Relaxed structures from a DFT study of Re on Mo's site at the 1/2⟨111⟩ screw dislocation in Mo (Im-3m)

They can include metastable forms and reference structures, such as a clean host or a free molecule. Learned potentials proposed many of the starting structures, and made any amorphous part.

The defect in the dipole's cell (Mo692Re), relaxed in PBEsol with the first 510 atoms held:
693
Lattice="26.8772 -24.396 1.3538 26.8772 24.396 -1.3538 0 0 8.1315" pbc="T T T"
Mo 27.551 21.079 -1.038
Mo 14.741 12.197 -0.55
Mo 18.612 9.994 -0.378
Mo 18.611 14.401 -0.379
Mo 33.944 14.419 -0.445
Mo 18.619 5.584 -0.28
Mo 22.465 7.778 -0.258
Mo 26.304 9.98 -0.275
Mo 22.466 12.197 -0.3
Mo 30.128 12.197 -0.337
Mo 26.304 14.414 -0.275
Mo 22.464 16.616 -0.258
Mo 30.125 16.645 -0.294
Mo 26.291 5.543 -0.197
Mo 26.291 18.851 -0.195
Mo 30.104 21.093 -0.162
Mo 18.591 1.157 -0.052
Mo 9.552 3.385 -0.087
Mo 22.445 3.35 -0.132
Mo 26.25 1.105 -0.048
Mo 26.25 23.29 -0.046
Mo 9.573 7.785 0.066
Mo 18.54 -3.298 0.217
Mo 14.756 -1.093 0.219
Mo 46.767 -3.369 0.291
Mo 13.46 5.582 0.335
Mo 13.452 9.99 0.295
Mo 36.489 14.414 0.348
Mo 4.481 -1.073 0.375
Mo 50.574 -1.123 0.409
Mo 14.707 -5.544 0.492
Mo 8.275 1.167 0.533
Mo 17.328 7.789 0.514
Mo 17.321 12.197 0.467
Mo 32.671 16.646 0.538
Mo 37.745 -9.991 0.606
Mo 4.43 3.369 0.609
Mo 21.183 9.991 0.593
Mo 28.854 9.975 0.601
Mo 25.027 12.197 0.622
Mo 21.183 14.403 0.593
Mo 28.854 14.42 0.602
Mo 10.887 -7.77 0.749
Mo 13.476 1.164 0.683
Mo 17.332 3.379 0.684
Mo 21.181 5.573 0.682
Mo 25.023 7.767 0.661
Mo 25.022 16.627 0.661
Mo 21.18 18.821 0.681
Mo 28.843 18.864 0.685
Mo 41.624 -7.786 0.834
Mo 10.882 -3.336 0.824
Mo 24.998 3.333 0.777
Mo 8.274 5.585 0.841
Mo 24.997 21.062 0.779
Mo 24.946 -1.106 0.948
Mo 21.143 1.14 0.86
Mo 7.066 -5.528 0.996
Mo 28.752 -3.35 1.032
Mo 17.288 -1.068 1.019
Mo 24.905 -18.852 1.096
Mo 45.495 -5.585 1.072
Mo 24.905 -5.544 1.097
Mo 21.092 -3.304 1.065
Mo 12.16 3.405 1.129
Mo 12.16 7.783 1.13
Mo 32.578 -18.811 1.182
Mo 21.071 -16.646 1.194
Mo 28.732 -16.617 1.158
Mo 24.893 -14.415 1.175
Mo 21.069 -12.198 1.237
Mo 28.731 -12.198 1.2
Mo 24.893 -9.98 1.175
Mo 21.071 -7.75 1.196
Mo 28.732 -7.779 1.159
Mo 49.321 -3.351 1.222
Mo 7.031 -1.067 1.238
Mo 32.585 -14.402 1.279
Mo 17.252 -9.977 1.346
Mo 32.585 -9.994 1.279
Mo 17.254 -5.528 1.26
Mo 16.033 9.992 1.327
Mo 16.033 14.403 1.326
Mo 35.217 16.638 1.335
Mo 36.455 -12.198 1.45
Mo 36.449 -7.785 1.418
Mo 13.438 -3.337 1.432
Mo 3.176 1.141 1.397
Mo 49.269 1.088 1.41
Mo 16.046 5.584 1.418
Mo 31.4 14.422 1.449
Mo 13.433 -7.771 1.506
Mo 19.9 7.787 1.502
Mo 23.747 9.985 1.53
Mo 19.897 12.197 1.456
Mo 27.58 12.197 1.513
Mo 23.747 14.409 1.53
Mo 19.899 16.607 1.502
Mo 31.394 18.871 1.538
Mo 40.328 -9.991 1.648
Mo 10.846 1.166 1.581
Mo 6.988 3.379 1.576
Mo 19.891 3.368 1.649
Mo 23.737 5.558 1.61
Mo 27.576 7.757 1.552
Mo 27.576 16.637 1.553
Mo 23.736 18.836 1.611
Mo 16.045 1.166 1.726
Mo 27.551 21.079 1.672
Mo 27.5 -23.273 1.845
Mo 9.613 -5.544 1.763
Mo 27.5 -1.123 1.845
Mo 23.697 1.122 1.766
Mo 23.645 -21.079 1.938
Mo 44.204 -7.79 1.866
Mo 23.645 -3.317 1.94
Mo 19.838 -1.074 1.882
Mo 10.861 5.582 1.923
Mo 27.46 -18.837 2
Mo 27.46 -5.559 2.001
Mo 5.78 -3.297 2.04
Mo 9.564 -1.092 2.039
Mo 23.621 -16.638 2.058
Mo 31.297 -16.608 2.109
Mo 27.449 -14.409 2.081
Mo 23.616 -12.198 2.098
Mo 27.449 -9.986 2.081
Mo 23.62 -7.758 2.059
Mo 31.297 -7.788 2.109
Mo 19.802 -5.525 2.075
Mo 15.989 -3.308 2.129
Mo 19.796 -14.423 2.162
Mo 31.3 -12.198 2.155
Mo 19.796 -9.974 2.163
Mo 1.927 -1.089 2.201
Mo 48.02 -1.142 2.214
Mo 14.747 7.785 2.193
Mo 14.741 12.197 2.161
Mo 35.164 -14.403 2.285
Mo 35.163 -9.993 2.284
Mo 15.98 -7.759 2.277
Mo 51.823 1.105 2.303
Mo 5.729 1.157 2.31
Mo 14.768 3.384 2.347
Mo 18.612 9.994 2.332
Mo 18.611 14.401 2.332
Mo 33.944 14.419 2.266
Mo 18.619 5.584 2.431
Mo 26.304 9.98 2.436
Mo 22.466 12.197 2.411
Mo 30.128 12.197 2.373
Mo 26.304 14.414 2.436
Mo 30.125 16.645 2.417
Mo 39.037 -12.198 2.483
Mo 12.16 -9.986 2.483
Mo 39.036 -7.784 2.481
Mo 12.16 -5.555 2.483
Mo 12.159 -1.109 2.486
Mo 26.291 5.543 2.514
Mo 22.465 7.778 2.452
Mo 22.464 16.616 2.452
Mo 26.291 18.851 2.515
Mo 30.104 21.093 2.549
Mo 9.552 3.385 2.624
Mo 22.445 3.35 2.579
Mo 26.25 1.105 2.663
Mo 18.591 1.157 2.659
Mo 26.25 23.29 2.665
Mo 26.199 -21.062 2.832
Mo 8.331 -3.307 2.838
Mo 26.198 -3.333 2.834
Mo 22.392 -1.089 2.766
Mo 9.573 7.785 2.777
Mo 22.353 -18.865 2.926
Mo 30.016 -18.822 2.929
Mo 26.174 -16.628 2.949
Mo 26.174 -7.768 2.95
Mo 30.016 -5.574 2.929
Mo 22.352 -5.531 2.928
Mo 18.54 -3.298 2.928
Mo 14.756 -1.093 2.93
Mo 22.342 -14.42 3.009
Mo 30.013 -14.404 3.018
Mo 26.17 -12.198 2.989
Mo 22.342 -9.975 3.01
Mo 30.013 -9.992 3.018
Mo 46.767 -3.369 3.001
Mo 13.46 5.582 3.046
Mo 13.452 9.99 3.005
Mo 33.869 -16.606 3.099
Mo 18.525 -12.198 3.116
Mo 33.875 -12.198 3.144
Mo 18.525 -7.75 3.074
Mo 33.869 -7.79 3.097
Mo 4.481 -1.073 3.086
Mo 50.574 -1.123 3.12
Mo 36.489 14.414 3.059
Mo 14.707 -5.544 3.203
Mo 8.275 1.167 3.243
Mo 17.328 7.789 3.224
Mo 17.321 12.197 3.178
Mo 32.671 16.646 3.249
Mo 37.745 -14.406 3.317
Mo 14.708 -9.982 3.263
Mo 37.745 -9.991 3.316
Mo 4.43 3.369 3.32
Mo 21.183 9.991 3.303
Mo 28.854 9.975 3.312
Mo 25.027 12.197 3.332
Mo 21.183 14.403 3.303
Mo 28.854 14.42 3.313
Mo 13.476 1.164 3.394
Mo 17.332 3.379 3.394
Mo 21.181 5.573 3.393
Mo 25.023 7.767 3.371
Mo 25.022 16.627 3.372
Mo 21.18 18.821 3.392
Mo 28.844 18.864 3.396
Mo 10.887 -7.77 3.459
Mo 41.624 -7.786 3.545
Mo 10.882 -3.336 3.535
Mo 24.998 3.333 3.488
Mo 24.997 21.062 3.489
Mo 21.143 1.14 3.571
Mo 8.274 5.585 3.552
Mo 28.753 -21.045 3.743
Mo 7.066 -5.528 3.707
Mo 28.752 -3.35 3.743
Mo 17.288 -1.068 3.73
Mo 24.946 -1.106 3.658
Mo 24.905 -18.852 3.806
Mo 45.495 -5.585 3.782
Mo 24.905 -5.544 3.808
Mo 21.092 -3.304 3.775
Mo 12.16 3.405 3.839
Mo 12.16 7.783 3.84
Mo 32.578 -18.811 3.893
Mo 21.071 -16.646 3.905
Mo 28.732 -16.617 3.869
Mo 24.893 -14.415 3.885
Mo 21.069 -12.198 3.948
Mo 28.731 -12.198 3.911
Mo 24.893 -9.98 3.886
Mo 21.071 -7.75 3.906
Mo 28.732 -7.779 3.869
Mo 49.321 -3.351 3.932
Mo 7.031 -1.067 3.949
Mo 32.585 -14.402 3.989
Mo 32.585 -9.994 3.989
Mo 17.254 -5.528 3.97
Mo 16.033 9.992 4.037
Mo 16.033 14.403 4.036
Mo 35.217 16.638 4.045
Mo 17.253 -9.977 4.056
Mo 36.449 -7.785 4.129
Mo 13.438 -3.337 4.143
Mo 3.176 1.141 4.108
Mo 49.269 1.088 4.12
Mo 16.046 5.584 4.129
Mo 36.455 -12.198 4.161
Mo 13.433 -7.771 4.217
Mo 19.9 7.787 4.213
Mo 23.747 9.985 4.24
Mo 19.897 12.197 4.166
Mo 27.58 12.197 4.223
Mo 23.747 14.409 4.24
Mo 31.4 14.422 4.159
Mo 19.899 16.607 4.212
Mo 31.394 18.871 4.248
Mo 10.846 1.166 4.292
Mo 6.988 3.379 4.286
Mo 23.737 5.558 4.321
Mo 27.576 7.757 4.262
Mo 27.576 16.637 4.264
Mo 23.736 18.836 4.321
Mo 40.328 -9.991 4.359
Mo 16.045 1.166 4.437
Mo 19.891 3.368 4.359
Mo 27.551 21.079 4.383
Mo 9.613 -5.544 4.473
Mo 23.697 1.122 4.476
Mo 27.5 -23.273 4.556
Mo 23.645 -21.079 4.649
Mo 44.204 -7.79 4.576
Mo 19.838 -1.074 4.593
Mo 27.5 -1.123 4.556
Mo 10.861 5.582 4.634
Mo 27.46 -18.837 4.71
Mo 27.46 -5.559 4.711
Mo 23.645 -3.317 4.651
Mo 9.564 -1.092 4.749
Mo 23.621 -16.638 4.768
Mo 31.297 -16.608 4.82
Mo 27.449 -14.409 4.792
Mo 23.616 -12.198 4.809
Mo 27.449 -9.986 4.792
Mo 23.62 -7.758 4.77
Mo 31.297 -7.788 4.819
Mo 19.802 -5.525 4.785
Mo 5.78 -3.298 4.751
Mo 15.989 -3.308 4.839
Mo 19.796 -14.423 4.873
Mo 31.3 -12.198 4.865
Mo 19.796 -9.974 4.874
Mo 1.927 -1.089 4.911
Mo 48.02 -1.142 4.924
Mo 14.747 7.785 4.903
Mo 14.741 12.197 4.871
Mo 35.164 -14.403 4.996
Mo 35.163 -9.993 4.995
Mo 15.98 -7.759 4.987
Mo 51.823 1.105 5.013
Mo 5.729 1.157 5.021
Mo 18.612 9.994 5.043
Mo 18.611 14.401 5.042
Mo 33.944 14.419 4.976
Mo 14.768 3.384 5.058
Mo 18.619 5.584 5.141
Mo 26.304 9.98 5.146
Mo 22.466 12.197 5.121
Mo 30.128 12.197 5.084
Mo 26.304 14.414 5.146
Mo 30.125 16.645 5.127
Mo 39.037 -12.198 5.193
Mo 12.16 -9.986 5.193
Mo 39.036 -7.784 5.192
Mo 12.16 -5.555 5.193
Mo 12.159 -1.109 5.196
Mo 26.291 5.543 5.224
Mo 22.465 7.778 5.163
Mo 22.464 16.616 5.163
Mo 26.291 18.851 5.226
Mo 9.552 3.385 5.334
Mo 22.445 3.35 5.289
Mo 30.104 21.093 5.259
Mo 26.25 1.105 5.373
Mo 18.591 1.157 5.369
Mo 26.25 23.29 5.375
Mo 26.199 -21.062 5.543
Mo 8.331 -3.307 5.549
Mo 26.198 -3.333 5.544
Mo 22.392 -1.089 5.476
Mo 9.573 7.785 5.487
Mo 22.353 -18.865 5.636
Mo 30.016 -18.822 5.64
Mo 30.016 -5.574 5.639
Mo 22.352 -5.531 5.639
Mo 18.54 -3.298 5.638
Mo 14.756 -1.093 5.64
Mo 26.174 -16.628 5.66
Mo 22.342 -14.42 5.719
Mo 30.013 -14.404 5.729
Mo 26.17 -12.198 5.7
Mo 22.342 -9.975 5.72
Mo 30.013 -9.992 5.729
Mo 26.174 -7.768 5.661
Mo 46.767 -3.369 5.712
Mo 13.452 9.99 5.716
Mo 33.869 -16.606 5.809
Mo 18.525 -12.198 5.827
Mo 18.525 -7.75 5.785
Mo 33.869 -7.79 5.808
Mo 4.481 -1.073 5.796
Mo 50.574 -1.123 5.83
Mo 13.46 5.582 5.756
Mo 36.489 14.414 5.769
Mo 33.875 -12.198 5.854
Mo 14.707 -5.544 5.913
Mo 17.328 7.789 5.935
Mo 17.321 12.197 5.888
Mo 37.745 -14.406 6.027
Mo 14.708 -9.982 5.973
Mo 37.745 -9.991 6.027
Mo 8.275 1.167 5.954
Mo 4.43 3.369 6.03
Mo 21.183 9.991 6.014
Mo 28.854 9.975 6.022
Mo 25.027 12.197 6.043
Mo 21.183 14.403 6.014
Mo 28.854 14.42 6.024
Mo 32.671 16.646 5.96
Mo 13.476 1.164 6.105
Mo 17.332 3.379 6.105
Mo 21.181 5.573 6.103
Mo 25.023 7.767 6.082
Mo 25.022 16.627 6.083
Mo 21.18 18.821 6.103
Mo 28.844 18.864 6.107
Mo 10.887 -7.77 6.17
Mo 10.882 -3.336 6.245
Mo 24.998 3.333 6.198
Mo 24.997 21.062 6.2
Mo 41.624 -7.786 6.255
Mo 21.143 1.14 6.281
Mo 8.274 5.585 6.262
Mo 7.066 -5.528 6.417
Mo 17.288 -1.068 6.44
Mo 24.946 -1.106 6.369
Mo 28.753 -21.045 6.454
Mo 24.905 -18.852 6.517
Mo 45.495 -5.585 6.493
Mo 24.905 -5.544 6.518
Mo 28.752 -3.35 6.453
Mo 21.092 -3.304 6.486
Mo 32.578 -18.811 6.603
Mo 21.071 -16.646 6.615
Mo 28.732 -16.617 6.579
Mo 24.893 -14.415 6.596
Mo 28.731 -12.198 6.621
Mo 24.893 -9.98 6.596
Mo 21.071 -7.75 6.617
Mo 28.732 -7.779 6.58
Mo 49.321 -3.351 6.643
Mo 12.16 3.405 6.55
Mo 12.16 7.783 6.551
Mo 32.585 -14.402 6.7
Mo 21.069 -12.198 6.658
Mo 32.585 -9.994 6.7
Mo 17.254 -5.528 6.681
Mo 7.031 -1.067 6.659
Mo 16.033 9.992 6.748
Mo 16.033 14.403 6.747
Mo 17.253 -9.977 6.767
Mo 36.449 -7.785 6.839
Mo 3.176 1.141 6.819
Mo 49.269 1.088 6.83
Mo 16.046 5.584 6.839
Mo 35.217 16.638 6.756
Mo 36.455 -12.198 6.871
Mo 13.433 -7.771 6.927
Mo 13.438 -3.337 6.854
Mo 19.9 7.787 6.924
Mo 19.897 12.197 6.877
Mo 27.58 12.197 6.934
Mo 31.4 14.422 6.87
Mo 19.899 16.607 6.923
Mo 10.846 1.166 7.003
Mo 6.988 3.379 6.997
Mo 23.737 5.558 7.032
Mo 27.576 7.757 6.973
Mo 23.747 9.985 6.951
Mo 23.747 14.409 6.951
Mo 27.576 16.637 6.974
Mo 23.736 18.836 7.032
Mo 31.394 18.871 6.959
Mo 40.328 -9.991 7.069
Mo 16.045 1.166 7.148
Mo 19.891 3.368 7.07
Mo 9.613 -5.544 7.184
Mo 23.697 1.122 7.187
Mo 27.5 -23.273 7.266
Mo 44.204 -7.79 7.287
Mo 19.838 -1.074 7.304
Mo 27.5 -1.123 7.266
Mo 10.861 5.582 7.345
Mo 23.645 -21.079 7.359
Mo 27.46 -18.837 7.421
Mo 27.46 -5.559 7.421
Mo 23.645 -3.317 7.361
Mo 23.621 -16.638 7.479
Mo 31.297 -16.608 7.53
Mo 27.449 -14.409 7.502
Mo 23.616 -12.198 7.519
Mo 27.449 -9.986 7.502
Mo 23.62 -7.758 7.48
Mo 31.297 -7.788 7.529
Mo 19.802 -5.525 7.496
Mo 5.78 -3.297 7.462
Mo 15.989 -3.308 7.55
Mo 9.564 -1.092 7.46
Mo 19.796 -14.423 7.583
Mo 31.3 -12.198 7.575
Mo 19.796 -9.974 7.584
Mo 1.927 -1.089 7.622
Mo 48.02 -1.142 7.634
Mo 14.747 7.785 7.614
Mo 35.164 -14.403 7.705
Mo 35.163 -9.993 7.705
Mo 15.98 -7.759 7.698
Mo 51.823 1.105 7.724
Mo 5.729 1.157 7.732
Mo 14.768 3.384 7.769
Mo 39.037 -12.198 7.903
Mo 12.16 -9.986 7.904
Mo 39.036 -7.784 7.902
Mo 12.16 -5.555 7.904
Mo 12.159 -1.109 7.907
Mo 22.392 -1.089 8.187
Mo 26.199 -21.062 8.253
Mo 22.353 -18.865 8.346
Mo 30.016 -5.574 8.349
Mo 22.352 -5.531 8.349
Mo 8.33 -3.307 8.26
Mo 26.198 -3.333 8.254
Mo 30.016 -18.822 8.35
Mo 26.174 -16.628 8.37
Mo 22.342 -14.42 8.429
Mo 30.013 -14.404 8.439
Mo 26.17 -12.198 8.41
Mo 22.342 -9.975 8.43
Mo 30.013 -9.992 8.439
Mo 26.174 -7.768 8.371
Mo 33.869 -16.606 8.519
Mo 18.525 -12.198 8.537
Mo 18.525 -7.75 8.495
Mo 33.869 -7.79 8.518
Mo 33.875 -12.198 8.564
Mo 37.745 -14.406 8.737
Mo 14.708 -9.982 8.684
Mo 28.753 -21.045 9.164
Mo 37.763 12.196 -0.619
Mo 33.944 9.976 -0.445
Mo 30.125 7.75 -0.295
Mo 30.104 3.304 -0.164
Mo 44.131 5.527 -0.096
Mo 40.316 3.332 0.067
Mo 40.308 7.764 0.148
Mo 33.865 -3.379 0.218
Mo 37.721 -1.157 0.22
Mo 40.311 12.197 0.165
Mo 36.489 9.98 0.349
Mo 42.921 -1.167 0.367
Mo 36.486 5.541 0.41
Mo 46.716 1.073 0.525
Mo 32.671 7.75 0.537
Mo 32.673 12.197 0.495
Mo 37.738 -5.581 0.566
Mo 36.44 1.098 0.683
Mo 32.656 3.298 0.682
Mo 28.844 5.531 0.683
Mo 46.68 5.524 0.719
Mo 28.805 1.088 0.845
Mo 42.872 3.307 0.774
Mo 42.855 7.756 0.921
Mo 41.644 -3.384 0.986
Mo 32.607 -1.157 0.953
Mo 39.039 1.121 1.093
Mo 39.03 5.54 1.119
Mo 39.037 9.983 1.127
Mo 32.579 -5.584 1.18
Mo 17.252 -14.421 1.344
Mo 36.43 -3.382 1.266
Mo 45.468 -1.158 1.301
Mo 35.214 7.76 1.338
Mo 35.216 12.197 1.303
Mo 31.401 9.973 1.448
Mo 35.207 3.309 1.481
Mo 31.394 5.525 1.536
Mo 41.629 1.093 1.572
Mo 45.416 3.296 1.57
Mo 40.336 -5.582 1.688
Mo 31.359 1.073 1.728
Mo 27.551 3.316 1.671
Mo 41.582 5.539 1.843
Mo 35.15 -1.168 1.889
Mo 41.583 9.978 1.908
Mo 31.307 -3.369 1.963
Mo 44.209 -3.379 2.034
Mo 40.349 -1.165 2.026
Mo 37.762 7.765 2.104
Mo 37.763 12.197 2.091
Mo 35.151 -5.584 2.194
Mo 37.759 3.335 2.17
Mo 15.981 -12.199 2.308
Mo 33.946 9.974 2.266
Mo 44.164 1.066 2.374
Mo 47.97 3.303 2.419
Mo 33.943 5.527 2.352
Mo 30.125 7.75 2.415
Mo 39.038 -3.404 2.485
Mo 30.105 3.304 2.546
Mo 33.91 1.067 2.592
Mo 44.13 5.527 2.615
Mo 42.922 -5.586 2.769
Mo 30.054 -1.141 2.751
Mo 40.315 3.335 2.781
Mo 33.866 -3.378 2.929
Mo 37.721 -1.157 2.926
Mo 40.307 7.762 2.856
Mo 40.311 12.196 2.876
Mo 18.525 -16.647 3.072
Mo 42.921 -1.168 3.076
Mo 36.491 5.539 3.121
Mo 36.49 9.979 3.06
Mo 46.715 1.073 3.235
Mo 32.672 7.749 3.248
Mo 32.673 12.197 3.205
Mo 37.737 -5.581 3.277
Mo 36.44 1.094 3.397
Mo 32.658 3.297 3.392
Mo 28.844 5.531 3.394
Mo 46.68 5.524 3.429
Mo 42.865 3.306 3.484
Mo 28.805 1.088 3.556
Mo 42.856 7.756 3.631
Mo 41.645 -3.386 3.696
Mo 32.606 -1.157 3.665
Mo 39.048 1.109 3.806
Mo 39.034 5.549 3.836
Mo 39.037 9.984 3.837
Mo 32.579 -5.584 3.891
Mo 36.431 -3.381 3.977
Mo 45.468 -1.158 4.011
Mo 35.219 7.752 4.049
Mo 35.217 12.196 4.013
Mo 17.252 -14.421 4.055
Mo 35.208 3.307 4.194
Mo 31.394 5.525 4.246
Mo 31.401 9.973 4.159
Mo 41.632 1.09 4.285
Mo 45.417 3.297 4.281
Mo 40.336 -5.582 4.399
Mo 31.359 1.073 4.438
Mo 27.551 3.316 4.381
Mo 35.155 -1.161 4.6
Mo 41.581 5.543 4.557
Mo 41.584 9.978 4.618
Mo 31.307 -3.368 4.673
Mo 44.209 -3.379 4.745
Mo 40.351 -1.172 4.735
Mo 37.765 7.764 4.817
Mo 37.763 12.197 4.802
Mo 35.151 -5.583 4.904
Mo 37.758 3.331 4.896
Mo 15.981 -12.199 5.019
Mo 33.945 9.975 4.976
Mo 44.165 1.066 5.084
Mo 47.969 3.303 5.129
Mo 33.943 5.526 5.063
Mo 30.125 7.75 5.126
Mo 39.037 -3.404 5.195
Mo 33.909 1.069 5.304
Mo 30.105 3.303 5.256
Mo 44.13 5.527 5.324
Mo 42.923 -5.586 5.48
Mo 30.054 -1.141 5.462
Mo 40.32 3.335 5.489
Mo 33.866 -3.377 5.639
Mo 37.723 -1.152 5.639
Mo 40.312 7.77 5.568
Mo 40.311 12.196 5.586
Mo 18.524 -16.647 5.782
Mo 42.921 -1.168 5.788
Mo 36.491 5.532 5.838
Mo 36.49 9.979 5.77
Mo 46.715 1.073 5.946
Mo 32.672 12.197 5.916
Mo 37.738 -5.581 5.988
Mo 32.672 7.749 5.958
Mo 36.445 1.105 6.113
Mo 32.652 3.298 6.102
Mo 28.844 5.531 6.104
Mo 46.68 5.524 6.14
Mo 42.867 3.307 6.194
Mo 28.805 1.088 6.266
Mo 42.856 7.756 6.342
Mo 41.644 -3.385 6.408
Mo 32.607 -1.157 6.374
Mo 39.05 1.112 6.514
Mo 39.033 5.544 6.548
Mo 39.037 9.984 6.549
Mo 32.579 -5.584 6.601
Mo 36.43 -3.38 6.687
Mo 45.468 -1.158 6.722
Mo 35.217 12.197 6.723
Mo 17.252 -14.421 6.765
Mo 35.217 7.755 6.758
Mo 35.203 3.308 6.906
Mo 31.401 9.973 6.869
Mo 41.635 1.092 6.994
Mo 45.418 3.297 6.991
Mo 31.393 5.525 6.957
Mo 40.336 -5.582 7.109
Mo 31.358 1.073 7.149
Mo 27.551 3.316 7.092
Mo 35.155 -1.161 7.308
Mo 41.582 5.54 7.267
Mo 41.585 9.98 7.329
Mo 31.307 -3.368 7.383
Mo 40.348 -1.162 7.448
Mo 44.209 -3.379 7.456
Mo 37.763 7.764 7.526
Mo 35.151 -5.584 7.615
Re 37.754 3.332 7.601
Mo 15.981 -12.199 7.729
Mo 44.166 1.067 7.795
Mo 47.969 3.303 7.84
Mo 33.942 5.527 7.773
Mo 39.038 -3.403 7.906
Mo 33.908 1.069 8.013
Mo 42.922 -5.586 8.191
Mo 30.054 -1.141 8.172
Mo 18.525 -16.647 8.493
